Relaxed surfaces of Cs2GeCdTe4 (C2)

Miller indices refer to the conventional cell with roughly a = 8.2 Å, b = 13.0 Å, c = 7.0 Å, beta = 117.0°. A slab's termination, or an adsorbate's site, needn't be the most stable one. Unless it was free, the lattice is the bulk crystal's, which may come from another functional.

A (010) slab (3 Cd, 6 Cs, 3 Ge and 12 Te atoms), relaxed in r2SCAN+rVV10 with the first 8 atoms held:
24
Lattice="6.9673 0 0 -3.3876 7.2489 0 0 0 32.6723" pbc="T T F"
Cs -1.694 3.624 14.641
Te 1.514 1.403 14.852
Te 2.066 5.846 14.852
Cd 3.484 0 16.333
Ge 0 0 16.441
Te 5.371 1.435 17.924
Te -1.791 5.814 17.924
Cs 1.79 3.624 18.031
Cs 3.484 0 8.197
Te 0.254 2.21 8.367
Te 3.326 5.039 8.367
Cd -1.694 3.624 9.871
Ge 1.79 3.624 9.907
Te 3.359 2.19 11.412
Te 0.22 5.059 11.412
Cs 0 0 11.592
Cs 3.484 0 21.145
Te 0.266 2.217 21.325
Te 3.314 5.031 21.325
Cd -1.694 3.624 22.835
Ge 1.79 3.624 22.903
Te 3.366 2.216 24.407
Te 0.214 5.033 24.407
Cs 0 0 24.53

A (100) slab (3 Cd, 6 Cs, 3 Ge and 12 Te atoms), relaxed in r2SCAN+rVV10:
24
Lattice="6.9673 0 0 0 12.903 0 0 0 26.4979" pbc="T T F"
Te 1.505 11.496 8.189
Te 5.429 1.671 8.259
Cd 3.489 0.055 9.496
Ge 6.962 0.114 9.627
Cs 3.345 4.451 9.791
Cs 0.023 8.423 9.904
Te 5.411 11.512 11.087
Te 1.588 1.503 11.169
Te 6.677 4.917 11.798
Te 3.55 7.952 11.798
Cs 5.177 1.668 13.249
Cd 1.694 6.333 13.249
Ge 5.177 6.495 13.249
Cs 1.694 11.231 13.249
Te 3.678 4.917 14.7
Te 6.804 7.952 14.7
Te 1.799 1.503 15.329
Te 4.944 11.512 15.41
Cs 3.365 8.423 16.594
Cs 0.042 4.451 16.707
Ge 3.393 0.114 16.871
Cd 6.866 0.055 17.002
Te 4.925 1.671 18.238
Te 1.883 11.496 18.309

A (110) slab (3 Cd, 6 Cs, 3 Ge and 12 Te atoms), relaxed in r2SCAN+rVV10 with the first 11 atoms held:
24
Lattice="6.9673 0 0 1.7899 7.3999 0 0 0 33.6794" pbc="T T F"
Te 1.597 0.682 12.548
Cs 3.484 4.147 12.85
Cs 6.967 7.102 14.51
Te 6.691 3.243 14.89
Te 3.581 5.936 16.367
Cd 1.694 3.847 16.838
Ge 5.177 3.941 16.891
Te 3.664 1.869 17.336
Te 6.774 4.531 18.868
Cs 6.871 0.597 19.17
Cs 3.388 3.552 20.83
Cs 1.814 3.166 8.504
Te 3.302 6.769 8.583
Te 5.362 2.056 10.02
Cd 5.278 7.355 10.505
Ge 6.956 0.065 10.578
Te 7.248 5.41 11.111
Te 4.916 7.08 21.303
Te 7.018 2.432 22.565
Cd 5.116 0.417 23.217
Ge 1.609 0.462 23.277
Te 1.878 5.805 23.751
Te 3.219 1.152 25.194
Cs 5.252 4.632 25.169

A (130) slab (3 Cd, 6 Cs, 3 Ge and 12 Te atoms), relaxed in r2SCAN+rVV10 with the first 10 atoms held:
24
Lattice="6.9673 0 0 -1.5977 12.6432 0 0 0 27.8672" pbc="T T F"
Te 3.304 6.858 11.889
Te -0.001 12.22 12.279
Te 0.276 4.446 13.32
Cs 3.58 10.391 13.489
Cd 5.274 6.408 13.878
Ge 1.79 6.463 13.971
Cs 3.484 2.427 14.273
Te 0.193 8.453 14.514
Te 6.691 0.624 15.588
Te 3.387 5.986 15.978
Te 1.544 0.284 8.178
Te 3.856 10.569 9.714
Cs 1.915 3.593 9.991
Cd 1.915 12.586 10.138
Ge -1.581 12.609 10.225
Cs 0.193 8.851 10.562
Te 5.412 1.98 10.788
Te 2.015 10.957 17.038
Cs 0.087 3.996 17.284
Cd 1.699 0.316 17.684
Ge 5.156 0.323 17.682
Cs 5.35 9.331 17.822
Te 3.616 2.373 18.117
Te 6.738 0.017 19.693
